Relaxed structures from a DFT study of CH2C(O)CHC(CH)O adsorbed on Ru(10-11)

They can include metastable forms and reference structures, such as a clean host or a free molecule. Learned potentials proposed many of the starting structures, and made any amorphous part.

A slab (C5H4O2Ru56), relaxed in rev-vdW-DF2 with the first 28 atoms held:
67
Lattice="9.7555 0 0 -4.8777 9.4871 0 0 0 22.5" pbc="T T F"
Ru 3.493 0 6
Ru 8.371 1.355 6
Ru 3.493 2.711 6
Ru -1.385 4.066 6
Ru 3.493 5.421 6
Ru -1.385 6.777 6
Ru 3.493 8.132 6
Ru 0.866 0 6.343
Ru 5.743 1.355 6.343
Ru 0.866 2.711 6.343
Ru 5.744 4.066 6.343
Ru 0.866 5.421 6.343
Ru 5.744 6.777 6.343
Ru 0.866 8.132 6.343
Ru 7.241 0 8.058
Ru 2.363 1.355 8.058
Ru 7.241 2.711 8.058
Ru 2.363 4.066 8.058
Ru -2.515 5.421 8.058
Ru 2.363 6.777 8.058
Ru -2.515 8.132 8.058
Ru 4.614 0 8.401
Ru -0.264 1.355 8.401
Ru 4.614 2.711 8.401
Ru -0.264 4.066 8.401
Ru 4.614 5.421 8.401
Ru -0.264 6.777 8.401
Ru 4.614 8.132 8.401
Ru 6.1 1.365 10.149
Ru 1.234 2.708 10.129
Ru 6.101 6.769 10.147
Ru 1.223 8.146 10.144
Ru 1.21 0.008 10.155
Ru 6.112 4.082 10.15
Ru 1.231 5.424 10.153
Ru 8.358 0.016 10.502
Ru 3.466 1.357 10.471
Ru -1.392 2.711 10.475
Ru 3.46 4.078 10.481
Ru -1.395 5.429 10.478
Ru 3.467 6.789 10.478
Ru -1.396 8.125 10.498
Ru 5.012 0.031 12.13
Ru 5.01 2.735 12.117
Ru 0.141 4.042 12.14
Ru 5.012 5.419 12.115
Ru 0.157 6.802 12.144
Ru 5.036 8.106 12.129
Ru 0.123 1.322 12.214
Ru 2.414 2.689 12.415
Ru 2.374 8.187 12.406
Ru -2.495 9.482 12.418
Ru 7.2 1.311 12.479
Ru 2.369 5.469 12.48
Ru -2.488 6.844 12.513
Ru 7.211 4.085 12.59
C -1.739 5.517 13.889
O 7.807 2.637 14.031
C -0.306 5.163 14.024
O 0.651 6.144 14.073
C -0.595 2.598 14.195
C 0.173 3.825 14.297
C 0.022 1.318 14.406
H 9.113 0.521 14.748
H 1.161 3.746 14.766
H -2.309 5.599 14.835
H 1.002 1.327 14.894

A slab (C5H4O2Ru56), relaxed in rev-vdW-DF2 with the first 28 atoms held:
67
Lattice="9.7555 0 0 -4.8777 9.4871 0 0 0 22.5" pbc="T T F"
Ru 3.493 0 6
Ru 8.371 1.355 6
Ru 3.493 2.711 6
Ru -1.385 4.066 6
Ru 3.493 5.421 6
Ru -1.385 6.777 6
Ru 3.493 8.132 6
Ru 0.866 0 6.343
Ru 5.743 1.355 6.343
Ru 0.866 2.711 6.343
Ru 5.744 4.066 6.343
Ru 0.866 5.421 6.343
Ru 5.744 6.777 6.343
Ru 0.866 8.132 6.343
Ru 7.241 0 8.058
Ru 2.363 1.355 8.058
Ru 7.241 2.711 8.058
Ru 2.363 4.066 8.058
Ru -2.515 5.421 8.058
Ru 2.363 6.777 8.058
Ru -2.515 8.132 8.058
Ru 4.614 0 8.401
Ru -0.264 1.355 8.401
Ru 4.614 2.711 8.401
Ru -0.264 4.066 8.401
Ru 4.614 5.421 8.401
Ru -0.264 6.777 8.401
Ru 4.614 8.132 8.401
Ru 6.11 1.376 10.132
Ru 6.112 4.066 10.13
Ru 6.095 6.78 10.143
Ru 1.214 8.14 10.145
Ru 1.22 0.011 10.164
Ru 1.23 2.71 10.18
Ru 1.224 5.429 10.17
Ru 8.368 0.025 10.498
Ru 3.465 1.359 10.471
Ru -1.356 2.721 10.492
Ru 3.443 4.076 10.485
Ru -1.375 5.41 10.495
Ru 3.462 6.785 10.481
Ru -1.413 8.145 10.479
Ru 5.018 0.022 12.126
Ru 5.025 2.716 12.102
Ru 5.03 5.414 12.121
Ru 0.111 6.817 12.137
Ru 5.003 8.103 12.137
Ru 0.125 1.335 12.201
Ru 0.131 4.095 12.205
Ru -2.535 6.782 12.417
Ru 2.334 8.151 12.411
Ru -2.492 9.435 12.432
Ru 7.194 1.296 12.483
Ru 2.494 2.686 12.475
Ru 7.201 4.145 12.491
Ru 2.424 5.503 12.508
C 7.761 2.718 13.873
C -0.533 2.687 14.127
O 0.066 1.509 14.226
C 0.173 3.936 14.365
O 2.36 2.932 14.459
C 1.626 4.026 14.506
C 2.256 5.307 14.679
H 7.104 2.695 14.763
H -0.416 4.763 14.768
H 3.277 5.277 15.071
H 1.629 6.104 15.089

A slab (C5H4O2Ru56), relaxed in rev-vdW-DF2 with the first 28 atoms held:
67
Lattice="9.7555 0 0 -4.8777 9.4871 0 0 0 22.5" pbc="T T F"
Ru 3.493 0 6
Ru 8.371 1.355 6
Ru 3.493 2.711 6
Ru -1.385 4.066 6
Ru 3.493 5.421 6
Ru -1.385 6.777 6
Ru 3.493 8.132 6
Ru 0.866 0 6.343
Ru 5.743 1.355 6.343
Ru 0.866 2.711 6.343
Ru 5.744 4.066 6.343
Ru 0.866 5.421 6.343
Ru 5.744 6.777 6.343
Ru 0.866 8.132 6.343
Ru 7.241 0 8.058
Ru 2.363 1.355 8.058
Ru 7.241 2.711 8.058
Ru 2.363 4.066 8.058
Ru -2.515 5.421 8.058
Ru 2.363 6.777 8.058
Ru -2.515 8.132 8.058
Ru 4.614 0 8.401
Ru -0.264 1.355 8.401
Ru 4.614 2.711 8.401
Ru -0.264 4.066 8.401
Ru 4.614 5.421 8.401
Ru -0.264 6.777 8.401
Ru 4.614 8.132 8.401
Ru 1.216 0.002 10.142
Ru 1.233 2.71 10.113
Ru 6.076 4.082 10.116
Ru 6.101 6.775 10.117
Ru 6.096 1.372 10.152
Ru 1.231 5.421 10.166
Ru 1.228 8.145 10.172
Ru 8.339 0.012 10.476
Ru 3.486 1.342 10.49
Ru -1.399 2.735 10.506
Ru 3.47 4.074 10.473
Ru -1.395 5.434 10.509
Ru 3.471 6.798 10.486
Ru -1.385 8.122 10.511
Ru 0.123 1.351 12.139
Ru 5.012 2.751 12.144
Ru 5.033 5.428 12.129
Ru 5.03 8.147 12.134
Ru 4.956 0.014 12.193
Ru 0.103 4.067 12.233
Ru 0.19 6.751 12.166
Ru 2.319 0.037 12.41
Ru 7.237 1.395 12.413
Ru 2.324 2.716 12.403
Ru 2.431 5.348 12.439
Ru 7.224 4.045 12.523
Ru -2.538 6.808 12.489
Ru 2.462 8.182 12.478
C -1.055 4.63 13.866
C -0.975 6.09 14.177
C 0.352 6.681 14.301
C 0.719 8.096 14.365
C -0.181 9.228 14.353
O -2.071 6.773 14.471
O 2.025 8.314 14.456
H 1.149 6.007 14.649
H -1.028 3.946 14.736
H -1.211 8.998 14.661
H 5.112 0.637 14.826

A slab (C5H4O2Ru56), relaxed in rev-vdW-DF2 with the first 28 atoms held:
67
Lattice="9.7555 0 0 -4.8777 9.4871 0 0 0 22.5" pbc="T T F"
Ru 3.493 0 6
Ru 8.371 1.355 6
Ru 3.493 2.711 6
Ru -1.385 4.066 6
Ru 3.493 5.421 6
Ru -1.385 6.777 6
Ru 3.493 8.132 6
Ru 0.866 0 6.343
Ru 5.743 1.355 6.343
Ru 0.866 2.711 6.343
Ru 5.744 4.066 6.343
Ru 0.866 5.421 6.343
Ru 5.744 6.777 6.343
Ru 0.866 8.132 6.343
Ru 7.241 0 8.058
Ru 2.363 1.355 8.058
Ru 7.241 2.711 8.058
Ru 2.363 4.066 8.058
Ru -2.515 5.421 8.058
Ru 2.363 6.777 8.058
Ru -2.515 8.132 8.058
Ru 4.614 0 8.401
Ru -0.264 1.355 8.401
Ru 4.614 2.711 8.401
Ru -0.264 4.066 8.401
Ru 4.614 5.421 8.401
Ru -0.264 6.777 8.401
Ru 4.614 8.132 8.401
Ru 1.213 0.018 10.15
Ru 1.205 2.729 10.112
Ru 6.106 6.783 10.138
Ru 6.124 1.368 10.166
Ru 6.115 4.092 10.152
Ru 1.233 5.404 10.162
Ru 1.214 8.132 10.156
Ru 8.335 0.007 10.488
Ru 3.477 1.365 10.473
Ru 8.341 2.715 10.492
Ru 3.482 4.067 10.47
Ru -1.405 5.428 10.483
Ru 3.47 6.787 10.482
Ru -1.415 8.134 10.478
Ru 0.167 1.362 12.124
Ru 4.976 2.706 12.107
Ru 5.002 5.468 12.115
Ru 0.166 6.76 12.143
Ru 5.003 8.16 12.13
Ru 0.142 9.466 12.125
Ru 0.187 4.047 12.177
Ru -2.514 6.841 12.406
Ru 2.336 8.131 12.424
Ru -2.535 9.467 12.411
Ru 7.259 1.33 12.516
Ru 2.364 5.435 12.534
Ru 2.374 2.655 12.575
Ru 7.301 4.144 12.618
O 4.04 5.145 13.935
C 3.933 2.718 13.951
C 4.665 3.933 14.125
O 6.979 1.836 14.455
C -1.294 3.761 14.504
C 6.067 4.122 14.537
H 4.168 1.883 14.621
H -0.444 3.072 14.569
C 7.146 3.154 14.558
H -1.15 4.718 15.009
H 6.264 5.08 15.027
